Relaxed structures: P63/mmc Ti3Al(10-10) on Fm-3m BaS(100)

4 cells of Ti3Al(10-10) on 5 of BaS(100), with [0001] along [011]; the film is strained by −1.6% and −2.3% in the plane and +2.0% along its normal. The learned potential PET-MAD placed the film on the substrate, for up to three pairs of terminations. DFT then relaxed up to 6 Å on each side of the interface, with the rest of the substrate held and the rest of the film rigid, and the same atoms of each slab alone.

The interface (24 Al, 30 Ba, 30 S and 72 Ti atoms), relaxed in r2SCAN+rVV10:
156
Lattice="4.517 0 0 0 22.585 0 0 0 46.08" pbc="T T F"
S 0.002 0.002 7.1
Ba 2.262 2.259 7.094
S 0.002 4.519 7.1
Ba 2.262 6.776 7.094
S 0.002 9.036 7.1
Ba 2.262 11.293 7.094
S 0.002 13.553 7.1
Ba 2.262 15.81 7.094
S 0.002 18.07 7.1
Ba 2.262 20.327 7.094
Ba 0.004 0.004 10.234
S 2.26 2.264 10.226
Ba 0.004 4.521 10.234
S 2.26 6.781 10.226
Ba 0.004 9.038 10.234
S 2.26 11.298 10.226
Ba 0.004 13.555 10.234
S 2.26 15.815 10.226
Ba 0.004 18.072 10.234
S 2.26 20.332 10.226
S 0 0 13.443
Ba 2.259 2.259 13.443
S 0 4.517 13.443
Ba 2.259 6.775 13.443
S 0 9.034 13.443
Ba 2.259 11.292 13.443
S 0 13.551 13.443
Ba 2.259 15.809 13.443
S 0 18.068 13.443
Ba 2.259 20.326 13.443
Ba 0 0 16.637
S 2.259 2.259 16.637
Ba 0 4.517 16.637
S 2.259 6.775 16.637
Ba 0 9.034 16.637
S 2.259 11.292 16.637
Ba 0 13.551 16.637
S 2.259 15.809 16.637
Ba 0 18.068 16.637
S 2.259 20.326 16.637
Ba 2.259 2.253 19.8
S 0.001 4.521 19.816
S 0.001 13.548 19.817
Ba 2.259 15.816 19.8
S 0.001 18.091 19.799
Ba 2.259 20.327 19.825
S 0.001 22.563 19.799
Ba 2.259 6.762 19.863
S 0.001 9.034 19.87
Ba 2.259 11.307 19.863
Ba 0.003 0.015 22.94
Ba 0.003 18.054 22.939
S 2.261 2.196 22.972
Ba 0.003 4.424 22.996
Ba 0.003 13.644 22.996
S 2.261 15.873 22.972
Ba 0.003 9.034 23.069
S 2.261 6.649 23.242
S 2.261 11.419 23.239
S 2.261 20.327 23.306
Ti 2.262 2.068 25.439
Ti 2.262 16.005 25.439
Ti 2.262 4.838 25.64
Ti 2.262 7.621 25.574
Ti 2.262 10.453 25.573
Ti 2.262 13.237 25.641
Ti 2.262 19.038 25.585
Ti 2.262 21.621 25.586
Al 0.003 0.579 26.341
Al 0.003 17.495 26.341
Al 0.003 6.237 26.4
Al 0.003 11.837 26.4
Ti 0.004 3.407 26.536
Ti 0.004 14.667 26.536
Ti 0.004 9.037 26.564
Ti 0.003 20.329 26.589
Ti 2.262 0.578 27.925
Ti 2.262 17.496 27.925
Ti 2.262 6.21 27.964
Ti 2.262 11.865 27.963
Al 2.262 3.379 28.071
Al 2.262 9.037 28.085
Al 2.262 14.695 28.071
Al 2.262 20.33 28.112
Ti 0.004 1.993 28.941
Ti 0.004 4.775 28.938
Ti 0.003 13.3 28.938
Ti 0.004 16.081 28.942
Ti 0.003 18.924 28.938
Ti 0.004 21.735 28.938
Ti 0.004 7.642 28.95
Ti 0.004 10.432 28.951
Ti 2.262 1.989 30.603
Ti 2.263 4.792 30.605
Ti 2.262 7.635 30.603
Ti 2.263 10.438 30.605
Ti 2.262 13.281 30.603
Ti 2.263 16.085 30.605
Ti 2.262 18.927 30.603
Ti 2.263 21.731 30.605
Al 0.004 3.39 31.457
Al 0.004 9.037 31.457
Al 0.004 14.683 31.457
Al 0.004 20.329 31.457
Ti 0.004 0.567 31.551
Ti 0.004 6.213 31.551
Ti 0.004 11.86 31.551
Ti 0.004 17.506 31.551
Ti 2.262 3.39 33.056
Ti 2.262 9.036 33.056
Ti 2.262 14.682 33.056
Ti 2.262 20.328 33.056
Al 2.263 0.568 33.15
Al 2.263 6.214 33.15
Al 2.263 11.86 33.15
Al 2.263 17.506 33.15
Ti 0.003 1.973 34.006
Ti 0.004 4.809 34.003
Ti 0.003 7.619 34.006
Ti 0.004 10.455 34.003
Ti 0.003 13.265 34.006
Ti 0.004 16.102 34.003
Ti 0.003 18.911 34.006
Ti 0.004 21.748 34.003
Ti 2.26 1.973 35.668
Ti 2.26 4.806 35.665
Ti 2.26 7.619 35.668
Ti 2.26 10.452 35.665
Ti 2.26 13.265 35.668
Ti 2.26 16.098 35.665
Ti 2.26 18.911 35.668
Ti 2.26 21.744 35.665
Al 0.002 0.567 36.492
Al 0.002 6.213 36.492
Al 0.002 11.86 36.492
Al 0.002 17.506 36.492
Ti 0.004 3.389 36.628
Ti 0.004 9.036 36.628
Ti 0.004 14.682 36.628
Ti 0.004 20.328 36.628
Ti 2.263 0.566 38.054
Ti 2.263 6.212 38.054
Ti 2.263 11.858 38.054
Ti 2.263 17.505 38.054
Al 2.26 3.39 38.224
Al 2.26 9.036 38.224
Al 2.26 14.683 38.224
Al 2.26 20.329 38.224
Ti 0.001 1.91 38.954
Ti 0 4.869 38.96
Ti 0.001 7.557 38.954
Ti 0 10.515 38.96
Ti 0.001 13.203 38.954
Ti 0 16.161 38.96
Ti 0.001 18.849 38.954
Ti 0 21.808 38.96

The strained slab of P63/mmc Ti3Al(10-10) alone (24 Al and 72 Ti atoms), relaxed in r2SCAN+rVV10:
96
Lattice="4.517 0 0 0 22.585 0 0 0 26.88" pbc="T T F"
Ti 2.267 2.071 6.782
Ti 2.268 4.72 6.782
Ti 2.267 7.717 6.782
Ti 2.268 10.366 6.782
Ti 2.267 13.364 6.782
Ti 2.268 16.012 6.782
Ti 2.267 19.01 6.782
Ti 2.268 21.659 6.782
Al 0.009 0.573 7.46
Al 0.009 6.219 7.461
Al 0.009 11.865 7.461
Al 0.009 17.511 7.46
Ti 0.009 3.396 7.7
Ti 0.009 9.042 7.7
Ti 0.009 14.688 7.7
Ti 0.009 20.334 7.7
Ti 2.267 0.573 9.076
Ti 2.267 6.219 9.076
Ti 2.267 11.865 9.076
Ti 2.267 17.511 9.076
Al 2.268 3.396 9.247
Al 2.268 9.042 9.247
Al 2.268 14.688 9.247
Al 2.268 20.334 9.247
Ti 0.009 1.997 10.078
Ti 0.009 4.794 10.078
Ti 0.009 7.643 10.078
Ti 0.009 10.44 10.078
Ti 0.009 13.289 10.077
Ti 0.009 16.087 10.078
Ti 0.009 18.936 10.077
Ti 0.009 21.733 10.078
Ti 2.268 1.994 11.744
Ti 2.268 4.797 11.745
Ti 2.268 7.64 11.744
Ti 2.268 10.443 11.745
Ti 2.268 13.286 11.744
Ti 2.268 16.09 11.745
Ti 2.268 18.932 11.744
Ti 2.268 21.736 11.745
Al 0.01 3.395 12.598
Al 0.01 9.041 12.598
Al 0.01 14.688 12.598
Al 0.01 20.334 12.598
Ti 0.009 0.572 12.692
Ti 0.009 6.218 12.692
Ti 0.009 11.865 12.692
Ti 0.009 17.511 12.692
Ti 2.268 3.394 14.197
Ti 2.268 9.041 14.197
Ti 2.268 14.687 14.197
Ti 2.268 20.333 14.197
Al 2.268 0.573 14.291
Al 2.268 6.219 14.291
Al 2.268 11.865 14.291
Al 2.268 17.511 14.291
Ti 0.009 1.978 15.146
Ti 0.01 4.814 15.144
Ti 0.009 7.624 15.146
Ti 0.01 10.46 15.144
Ti 0.009 13.27 15.146
Ti 0.01 16.107 15.144
Ti 0.009 18.916 15.146
Ti 0.01 21.753 15.144
Ti 2.265 1.978 16.808
Ti 2.266 4.81 16.805
Ti 2.265 7.624 16.808
Ti 2.266 10.457 16.805
Ti 2.265 13.27 16.808
Ti 2.266 16.103 16.805
Ti 2.265 18.916 16.808
Ti 2.266 21.749 16.805
Al 0.008 0.572 17.633
Al 0.008 6.218 17.633
Al 0.008 11.864 17.633
Al 0.008 17.511 17.633
Ti 0.01 3.394 17.769
Ti 0.01 9.04 17.769
Ti 0.01 14.687 17.769
Ti 0.01 20.333 17.769
Ti 2.269 0.571 19.194
Ti 2.269 6.217 19.194
Ti 2.269 11.863 19.194
Ti 2.269 17.509 19.194
Al 2.265 3.395 19.365
Al 2.265 9.041 19.365
Al 2.265 14.688 19.365
Al 2.265 20.334 19.365
Ti 0.007 1.915 20.095
Ti 0.006 4.874 20.1
Ti 0.007 7.561 20.095
Ti 0.006 10.52 20.1
Ti 0.007 13.208 20.095
Ti 0.006 16.166 20.1
Ti 0.007 18.854 20.095
Ti 0.006 21.813 20.1

The interface (24 Al, 30 Ba, 30 S and 72 Ti atoms), relaxed in r2SCAN+rVV10:
156
Lattice="4.517 0 0 0 22.585 0 0 0 46.08" pbc="T T F"
Ba 2.262 2.259 6.949
Ba 2.262 6.776 6.949
Ba 2.262 11.293 6.949
Ba 2.262 15.81 6.949
Ba 2.262 20.327 6.949
S 0.002 0.002 6.955
S 0.002 4.519 6.955
S 0.002 9.036 6.955
S 0.002 13.553 6.955
S 0.002 18.07 6.955
Ba 0.004 0.004 10.089
S 2.26 2.264 10.081
Ba 0.004 4.521 10.089
S 2.26 6.781 10.081
Ba 0.004 9.038 10.089
S 2.26 11.298 10.081
Ba 0.004 13.555 10.089
S 2.26 15.815 10.081
Ba 0.004 18.072 10.089
S 2.26 20.332 10.081
S 0 0 13.298
Ba 2.259 2.259 13.298
S 0 4.517 13.298
Ba 2.259 6.775 13.298
S 0 9.034 13.298
Ba 2.259 11.292 13.298
S 0 13.551 13.298
Ba 2.259 15.809 13.298
S 0 18.068 13.298
Ba 2.259 20.326 13.298
Ba 0 0 16.492
S 2.259 2.259 16.492
Ba 0 4.517 16.492
S 2.259 6.775 16.492
Ba 0 9.034 16.492
S 2.259 11.292 16.492
Ba 0 13.551 16.492
S 2.259 15.809 16.492
Ba 0 18.068 16.492
S 2.259 20.326 16.492
S 0.003 18.072 19.632
Ba 2.261 20.309 19.59
S 0.003 22.581 19.615
Ba 2.261 2.228 19.692
S 0.003 4.454 19.716
Ba 2.261 6.736 19.722
S 0.003 9.013 19.733
Ba 2.261 11.303 19.721
S 0.003 13.583 19.726
Ba 2.261 15.828 19.707
S 2.265 20.355 22.712
Ba 0.007 22.375 22.734
Ba 0.007 18.279 22.799
S 2.265 6.541 22.892
S 2.266 11.402 22.886
Ba 0.007 4.248 22.955
Ba 0.007 8.981 22.962
Ba 0.007 13.737 22.966
S 2.265 16.131 22.97
S 2.265 1.889 23.064
Ti 2.266 0.612 25.34
Ti 2.266 6.155 25.308
Ti 2.266 11.615 25.312
Ti 2.266 17.093 25.318
Al 2.267 20.144 25.32
Al 2.267 3.36 25.63
Al 2.267 14.384 25.711
Al 2.268 8.882 25.754
Ti 0.009 18.706 26.391
Ti 0.008 21.602 26.416
Ti 0.009 1.839 26.498
Ti 0.009 4.701 26.459
Ti 0.009 7.445 26.503
Ti 0.01 10.286 26.498
Ti 0.009 13.03 26.478
Ti 0.009 15.898 26.487
Ti 2.269 21.562 27.926
Ti 2.269 1.843 28.004
Ti 2.269 18.725 28.013
Ti 2.27 4.687 28.131
Ti 2.27 7.445 28.129
Ti 2.27 10.296 28.138
Ti 2.27 13.046 28.148
Ti 2.27 15.905 28.079
Al 0.011 3.23 28.931
Al 0.011 8.868 28.944
Al 0.011 14.5 28.933
Al 0.011 20.16 28.877
Ti 0.011 0.395 29.027
Ti 0.012 17.328 29.038
Ti 0.012 6.066 29.084
Ti 0.012 11.674 29.088
Ti 2.269 3.219 30.541
Ti 2.269 8.865 30.541
Ti 2.269 14.511 30.541
Ti 2.269 20.158 30.541
Al 2.27 0.397 30.635
Al 2.27 6.043 30.635
Al 2.27 11.689 30.635
Al 2.27 17.336 30.635
Ti 0.011 1.802 31.491
Ti 0.012 4.638 31.488
Ti 0.011 7.448 31.491
Ti 0.012 10.285 31.488
Ti 0.011 13.094 31.491
Ti 0.012 15.931 31.488
Ti 0.011 18.741 31.491
Ti 0.012 21.577 31.488
Ti 2.27 1.798 33.158
Ti 2.269 4.641 33.157
Ti 2.27 7.445 33.158
Ti 2.269 10.287 33.157
Ti 2.27 13.091 33.158
Ti 2.269 15.934 33.157
Ti 2.27 18.737 33.158
Ti 2.269 21.58 33.157
Al 0.012 0.396 34.011
Al 0.012 6.043 34.011
Al 0.012 11.689 34.011
Al 0.012 17.335 34.011
Ti 0.011 3.22 34.105
Ti 0.011 8.866 34.105
Ti 0.011 14.512 34.105
Ti 0.011 20.158 34.105
Ti 2.269 0.398 35.595
Ti 2.269 6.044 35.595
Ti 2.269 11.69 35.595
Ti 2.269 17.336 35.595
Al 2.266 3.22 35.684
Al 2.266 8.867 35.684
Al 2.266 14.513 35.684
Al 2.266 20.159 35.684
Ti 0.01 1.798 36.56
Ti 0.011 4.643 36.559
Ti 0.01 7.444 36.56
Ti 0.011 10.29 36.559
Ti 0.01 13.091 36.56
Ti 0.011 15.936 36.559
Ti 0.01 18.737 36.56
Ti 0.011 21.582 36.559
Ti 2.27 1.813 38.168
Ti 2.271 4.626 38.169
Ti 2.27 7.459 38.168
Ti 2.271 10.272 38.169
Ti 2.27 13.105 38.168
Ti 2.271 15.919 38.169
Ti 2.27 18.752 38.168
Ti 2.271 21.565 38.169
Al 0.009 3.222 39.02
Al 0.009 8.868 39.02
Al 0.009 14.514 39.02
Al 0.009 20.16 39.02
Ti 0.01 0.401 39.132
Ti 0.01 6.047 39.132
Ti 0.01 11.693 39.132
Ti 0.01 17.339 39.132

The strained slab of P63/mmc Ti3Al(10-10) alone (24 Al and 72 Ti atoms), relaxed in r2SCAN+rVV10:
96
Lattice="4.517 0 0 0 22.585 0 0 0 26.88" pbc="T T F"
Ti 2.275 0.383 6.61
Ti 2.276 6.029 6.61
Ti 2.276 11.676 6.61
Ti 2.275 17.322 6.61
Al 2.276 3.207 6.738
Al 2.276 8.853 6.738
Al 2.276 14.5 6.738
Al 2.275 20.146 6.738
Ti 0.018 1.772 7.569
Ti 0.017 4.641 7.567
Ti 0.018 7.419 7.569
Ti 0.018 10.287 7.567
Ti 0.018 13.065 7.569
Ti 0.018 15.933 7.567
Ti 0.017 18.711 7.569
Ti 0.017 21.579 7.567
Ti 2.277 1.786 9.239
Ti 2.276 4.629 9.239
Ti 2.277 7.432 9.239
Ti 2.277 10.275 9.239
Ti 2.277 13.079 9.239
Ti 2.277 15.921 9.239
Ti 2.276 18.725 9.239
Ti 2.276 21.567 9.239
Al 0.018 3.208 10.038
Al 0.018 8.854 10.038
Al 0.018 14.5 10.038
Al 0.018 20.146 10.038
Ti 0.018 0.385 10.185
Ti 0.018 6.031 10.185
Ti 0.018 11.677 10.185
Ti 0.018 17.324 10.185
Ti 2.276 3.206 11.663
Ti 2.276 8.853 11.663
Ti 2.276 14.499 11.663
Ti 2.276 20.145 11.663
Al 2.277 0.384 11.758
Al 2.277 6.031 11.758
Al 2.277 11.677 11.758
Al 2.277 17.323 11.758
Ti 0.018 1.79 12.613
Ti 0.019 4.626 12.611
Ti 0.018 7.436 12.613
Ti 0.019 10.272 12.611
Ti 0.018 13.082 12.613
Ti 0.019 15.918 12.611
Ti 0.018 18.728 12.613
Ti 0.019 21.565 12.611
Ti 2.277 1.786 14.281
Ti 2.276 4.629 14.279
Ti 2.277 7.432 14.281
Ti 2.276 10.275 14.279
Ti 2.277 13.078 14.281
Ti 2.276 15.921 14.279
Ti 2.277 18.725 14.281
Ti 2.276 21.567 14.279
Al 0.019 0.384 15.133
Al 0.019 6.03 15.133
Al 0.019 11.676 15.133
Al 0.019 17.323 15.133
Ti 0.018 3.207 15.228
Ti 0.018 8.853 15.228
Ti 0.018 14.5 15.228
Ti 0.018 20.146 15.228
Ti 2.276 0.385 16.718
Ti 2.276 6.032 16.718
Ti 2.276 11.678 16.718
Ti 2.276 17.324 16.718
Al 2.273 3.208 16.807
Al 2.273 8.854 16.807
Al 2.273 14.501 16.807
Al 2.273 20.147 16.807
Ti 0.017 1.786 17.682
Ti 0.018 4.631 17.682
Ti 0.017 7.432 17.682
Ti 0.018 10.277 17.682
Ti 0.017 13.078 17.682
Ti 0.018 15.924 17.682
Ti 0.017 18.724 17.682
Ti 0.018 21.57 17.682
Ti 2.277 1.8 19.291
Ti 2.277 4.614 19.292
Ti 2.277 7.447 19.291
Ti 2.277 10.26 19.292
Ti 2.277 13.093 19.291
Ti 2.277 15.906 19.292
Ti 2.277 18.739 19.291
Ti 2.277 21.553 19.292
Al 0.016 3.209 20.143
Al 0.016 8.856 20.143
Al 0.016 14.502 20.143
Al 0.016 20.148 20.143
Ti 0.017 0.388 20.255
Ti 0.017 6.034 20.255
Ti 0.017 11.681 20.255
Ti 0.017 17.327 20.255
